Relaxed structures from a DFT study of CH2CHCH2O adsorbed on Rh(111)

They can include metastable forms and reference structures, such as a clean host or a free molecule. Learned potentials proposed many of the starting structures, and made any amorphous part.

A slab (C3H5ORh64), relaxed in rev-vdW-DF2 with the first 32 atoms held:
73
Lattice="10.7803 0 0 -5.3901 9.336 0 0 0 22.5" pbc="T T F"
Rh 0 1.556 6
Rh 2.695 1.556 6
Rh 5.39 1.556 6
Rh 8.085 1.556 6
Rh -1.347 3.89 6
Rh 1.347 3.89 6
Rh 4.043 3.89 6
Rh 6.738 3.89 6
Rh -2.695 6.224 6
Rh 0 6.224 6
Rh 2.695 6.224 6
Rh 5.39 6.224 6
Rh -4.043 8.558 6
Rh -1.348 8.558 6
Rh 1.348 8.558 6
Rh 4.043 8.558 6
Rh 1.347 0.778 8.2
Rh 4.043 0.778 8.2
Rh 6.738 0.778 8.2
Rh 9.433 0.778 8.2
Rh 0 3.112 8.2
Rh 2.695 3.112 8.2
Rh 5.39 3.112 8.2
Rh 8.085 3.112 8.2
Rh -1.347 5.446 8.2
Rh 1.347 5.446 8.2
Rh 4.043 5.446 8.2
Rh 6.738 5.446 8.2
Rh -2.695 7.78 8.2
Rh 0 7.78 8.2
Rh 2.695 7.78 8.2
Rh 5.39 7.78 8.2
Rh 5.378 0.002 10.365
Rh 8.069 0.011 10.364
Rh 10.766 0.009 10.364
Rh -1.353 2.347 10.374
Rh 1.338 2.34 10.361
Rh 4.037 2.34 10.364
Rh 6.733 2.364 10.401
Rh -2.686 4.666 10.363
Rh -0.005 4.677 10.372
Rh 2.684 4.675 10.361
Rh 5.391 4.673 10.364
Rh -1.363 6.985 10.414
Rh 1.323 7.001 10.372
Rh 4.034 7.004 10.363
Rh 6.736 7.001 10.365
Rh -2.703 9.332 10.367
Rh 8.075 1.549 12.531
Rh -0.006 1.554 12.528
Rh 2.693 1.557 12.527
Rh 5.381 1.573 12.531
Rh 1.367 3.88 12.52
Rh 4.019 3.892 12.526
Rh 2.675 6.234 12.524
Rh 5.321 6.262 12.514
Rh -4.068 8.586 12.527
Rh -1.369 8.574 12.534
Rh 1.329 8.566 12.528
Rh 4.018 8.572 12.527
Rh -1.311 3.878 12.615
Rh 6.743 3.904 12.58
Rh -2.733 6.232 12.573
Rh -0.014 6.222 12.638
O 7.198 5.173 14.185
C -0.416 5.664 14.647
C -1.257 4.452 14.667
H 0.606 5.523 15.03
H -0.764 3.571 15.106
H -0.889 6.569 15.059
C 8.1 4.619 15.167
H 7.683 3.649 15.485
H -2.707 5.314 16.03

A slab (C3H5ORh64), relaxed in rev-vdW-DF2 with the first 32 atoms held:
73
Lattice="10.7803 0 0 -5.3901 9.336 0 0 0 22.5" pbc="T T F"
Rh 0 1.556 6
Rh 2.695 1.556 6
Rh 5.39 1.556 6
Rh 8.085 1.556 6
Rh -1.347 3.89 6
Rh 1.347 3.89 6
Rh 4.043 3.89 6
Rh 6.738 3.89 6
Rh -2.695 6.224 6
Rh 0 6.224 6
Rh 2.695 6.224 6
Rh 5.39 6.224 6
Rh -4.043 8.558 6
Rh -1.348 8.558 6
Rh 1.348 8.558 6
Rh 4.043 8.558 6
Rh 1.347 0.778 8.2
Rh 4.043 0.778 8.2
Rh 6.738 0.778 8.2
Rh 9.433 0.778 8.2
Rh 0 3.112 8.2
Rh 2.695 3.112 8.2
Rh 5.39 3.112 8.2
Rh 8.085 3.112 8.2
Rh -1.347 5.446 8.2
Rh 1.347 5.446 8.2
Rh 4.043 5.446 8.2
Rh 6.738 5.446 8.2
Rh -2.695 7.78 8.2
Rh 0 7.78 8.2
Rh 2.695 7.78 8.2
Rh 5.39 7.78 8.2
Rh 2.685 0.004 10.357
Rh 5.392 0.004 10.362
Rh -1.327 2.32 10.394
Rh 1.34 2.335 10.361
Rh 4.028 2.333 10.373
Rh 6.749 2.334 10.361
Rh -2.695 4.673 10.365
Rh -0.003 4.672 10.361
Rh 2.692 4.681 10.366
Rh 5.391 4.684 10.359
Rh -4.048 7.034 10.393
Rh -1.352 7.01 10.36
Rh 1.347 7.007 10.359
Rh 4.04 7.016 10.38
Rh 2.705 9.328 10.388
Rh 5.374 9.332 10.372
Rh 2.736 1.589 12.525
Rh 5.389 1.572 12.526
Rh 8.053 1.582 12.528
Rh -1.351 3.898 12.53
Rh 1.341 3.918 12.527
Rh 4.047 3.899 12.524
Rh 6.733 3.9 12.528
Rh -2.698 6.233 12.531
Rh -0.019 6.226 12.528
Rh 2.675 6.209 12.521
Rh 5.398 6.208 12.521
Rh -1.338 8.556 12.525
Rh 1.307 8.569 12.521
Rh -0.012 1.566 12.565
Rh -4.048 8.56 12.569
Rh 3.987 8.54 12.747
O 1.003 0.595 14.129
C 3.747 7.753 14.772
C 4.177 9.1 14.828
H 8.817 0.537 15.029
H 4.459 6.957 15.017
H 2.699 7.506 14.971
C 0.201 0.121 15.23
H -4.669 8.582 15.656
H 0.186 0.928 15.984

A slab (C3H5ORh64), relaxed in rev-vdW-DF2 with the first 32 atoms held:
73
Lattice="10.7803 0 0 -5.3901 9.336 0 0 0 22.5" pbc="T T F"
Rh 0 1.556 6
Rh 2.695 1.556 6
Rh 5.39 1.556 6
Rh 8.085 1.556 6
Rh -1.347 3.89 6
Rh 1.347 3.89 6
Rh 4.043 3.89 6
Rh 6.738 3.89 6
Rh -2.695 6.224 6
Rh 0 6.224 6
Rh 2.695 6.224 6
Rh 5.39 6.224 6
Rh -4.043 8.558 6
Rh -1.348 8.558 6
Rh 1.348 8.558 6
Rh 4.043 8.558 6
Rh 1.347 0.778 8.2
Rh 4.043 0.778 8.2
Rh 6.738 0.778 8.2
Rh 9.433 0.778 8.2
Rh 0 3.112 8.2
Rh 2.695 3.112 8.2
Rh 5.39 3.112 8.2
Rh 8.085 3.112 8.2
Rh -1.347 5.446 8.2
Rh 1.347 5.446 8.2
Rh 4.043 5.446 8.2
Rh 6.738 5.446 8.2
Rh -2.695 7.78 8.2
Rh 0 7.78 8.2
Rh 2.695 7.78 8.2
Rh 5.39 7.78 8.2
Rh 8.08 0.005 10.358
Rh 1.345 2.326 10.358
Rh 4.031 2.329 10.367
Rh 6.728 2.337 10.359
Rh 9.432 2.332 10.362
Rh -2.7 4.689 10.38
Rh -0.008 4.674 10.36
Rh 2.689 4.669 10.361
Rh 5.389 4.679 10.363
Rh -4.043 7.021 10.389
Rh -1.351 7.017 10.369
Rh 1.342 7.005 10.358
Rh 4.044 7.005 10.359
Rh -5.385 9.332 10.373
Rh -2.696 9.321 10.409
Rh -0.016 9.331 10.385
Rh -0.036 1.579 12.521
Rh 2.697 1.597 12.523
Rh 5.388 1.57 12.523
Rh 8.067 1.562 12.527
Rh -1.351 3.882 12.527
Rh 1.341 3.898 12.525
Rh 4.038 3.898 12.53
Rh 6.729 3.886 12.528
Rh 0.018 6.206 12.517
Rh 2.688 6.224 12.524
Rh 5.361 6.217 12.522
Rh 1.353 8.561 12.524
Rh 4.011 8.559 12.519
Rh -2.698 6.2 12.554
Rh -1.344 8.549 12.611
Rh -4.085 8.586 12.711
H -2.445 6.392 14.434
O -1.45 8.262 14.592
C 1.322 0.094 14.722
C -3.865 8.029 14.771
H 2.185 0.75 14.893
H 0.354 0.509 15.018
C -2.486 7.456 14.97
H 6.094 7.38 15.098
H -2.345 7.13 16.027

A slab (C3H5ORh64), relaxed in rev-vdW-DF2 with the first 32 atoms held:
73
Lattice="10.7803 0 0 -5.3901 9.336 0 0 0 22.5" pbc="T T F"
Rh 0 1.556 6
Rh 2.695 1.556 6
Rh 5.39 1.556 6
Rh 8.085 1.556 6
Rh -1.347 3.89 6
Rh 1.347 3.89 6
Rh 4.043 3.89 6
Rh 6.738 3.89 6
Rh -2.695 6.224 6
Rh 0 6.224 6
Rh 2.695 6.224 6
Rh 5.39 6.224 6
Rh -4.043 8.558 6
Rh -1.348 8.558 6
Rh 1.348 8.558 6
Rh 4.043 8.558 6
Rh 1.347 0.778 8.2
Rh 4.043 0.778 8.2
Rh 6.738 0.778 8.2
Rh 9.433 0.778 8.2
Rh 0 3.112 8.2
Rh 2.695 3.112 8.2
Rh 5.39 3.112 8.2
Rh 8.085 3.112 8.2
Rh -1.347 5.446 8.2
Rh 1.347 5.446 8.2
Rh 4.043 5.446 8.2
Rh 6.738 5.446 8.2
Rh -2.695 7.78 8.2
Rh 0 7.78 8.2
Rh 2.695 7.78 8.2
Rh 5.39 7.78 8.2
Rh 5.386 0.001 10.349
Rh -1.351 2.346 10.376
Rh 1.341 2.332 10.355
Rh 4.04 2.336 10.359
Rh 6.734 2.337 10.362
Rh -2.696 4.677 10.362
Rh -0.002 4.67 10.355
Rh 2.688 4.675 10.359
Rh 5.387 4.673 10.361
Rh -4.029 6.995 10.382
Rh -1.345 7.009 10.38
Rh 1.325 6.997 10.403
Rh 4.032 7.003 10.367
Rh -2.68 9.324 10.393
Rh 2.67 9.322 10.396
Rh 5.385 9.331 10.367
Rh -0.004 1.547 12.528
Rh 2.673 1.571 12.525
Rh 5.38 1.611 12.511
Rh 8.088 1.562 12.526
Rh -1.358 3.855 12.539
Rh 1.362 3.869 12.512
Rh 4.032 3.904 12.525
Rh 6.715 3.892 12.524
Rh 2.716 6.217 12.537
Rh 5.382 6.229 12.532
Rh -4.055 8.569 12.534
Rh 4.028 8.558 12.536
Rh -2.737 6.24 12.566
Rh 0.018 6.185 12.614
Rh -1.351 8.61 12.582
Rh 1.327 8.582 12.598
O -0.026 8.707 14.206
C -1.249 5.583 14.383
H -2.203 6.106 14.638
H -1.301 4.508 14.656
C -0.022 6.272 14.711
H 0.787 5.648 15.107
C -0.033 7.698 15.226
H -0.932 7.882 15.844
H 0.859 7.872 15.851

A slab (C3H5ORh64), relaxed in rev-vdW-DF2 with the first 32 atoms held:
73
Lattice="10.7803 0 0 -5.3901 9.336 0 0 0 22.5" pbc="T T F"
Rh 0 1.556 6
Rh 2.695 1.556 6
Rh 5.39 1.556 6
Rh 8.085 1.556 6
Rh -1.347 3.89 6
Rh 1.347 3.89 6
Rh 4.043 3.89 6
Rh 6.738 3.89 6
Rh -2.695 6.224 6
Rh 0 6.224 6
Rh 2.695 6.224 6
Rh 5.39 6.224 6
Rh -4.043 8.558 6
Rh -1.348 8.558 6
Rh 1.348 8.558 6
Rh 4.043 8.558 6
Rh 1.347 0.778 8.2
Rh 4.043 0.778 8.2
Rh 6.738 0.778 8.2
Rh 9.433 0.778 8.2
Rh 0 3.112 8.2
Rh 2.695 3.112 8.2
Rh 5.39 3.112 8.2
Rh 8.085 3.112 8.2
Rh -1.347 5.446 8.2
Rh 1.347 5.446 8.2
Rh 4.043 5.446 8.2
Rh 6.738 5.446 8.2
Rh -2.695 7.78 8.2
Rh 0 7.78 8.2
Rh 2.695 7.78 8.2
Rh 5.39 7.78 8.2
Rh 2.695 0.002 10.365
Rh 10.766 0.008 10.364
Rh 1.341 2.341 10.363
Rh 4.038 2.332 10.364
Rh 6.709 2.323 10.401
Rh 9.415 2.343 10.364
Rh -0.011 4.69 10.372
Rh 2.684 4.675 10.361
Rh 5.382 4.67 10.364
Rh 8.077 4.678 10.365
Rh -4.043 7.011 10.367
Rh -1.34 7.025 10.414
Rh 1.338 7.002 10.372
Rh 4.033 7.008 10.361
Rh 0.006 9.329 10.363
Rh 2.681 9.334 10.374
Rh -0.024 1.57 12.527
Rh 2.627 1.597 12.514
Rh 8.086 1.568 12.531
Rh -1.364 3.902 12.528
Rh 1.328 3.903 12.524
Rh 4.029 3.91 12.526
Rh 6.719 3.89 12.531
Rh -2.72 6.234 12.534
Rh 2.713 6.213 12.52
Rh 5.389 6.226 12.527
Rh -4.08 8.566 12.527
Rh 4.041 8.565 12.528
Rh 5.38 1.545 12.579
Rh -0.005 6.239 12.638
Rh 1.375 8.532 12.616
Rh -1.374 8.587 12.573
O 4.512 0.518 14.185
C 0.269 6.868 14.648
C 0.903 8.199 14.668
H 0.897 6.051 15.032
H -0.753 6.83 15.057
H 1.914 8.208 15.106
C 5.442 0.016 15.167
H 6.078 0.86 15.479
H -0.562 9.033 16.032
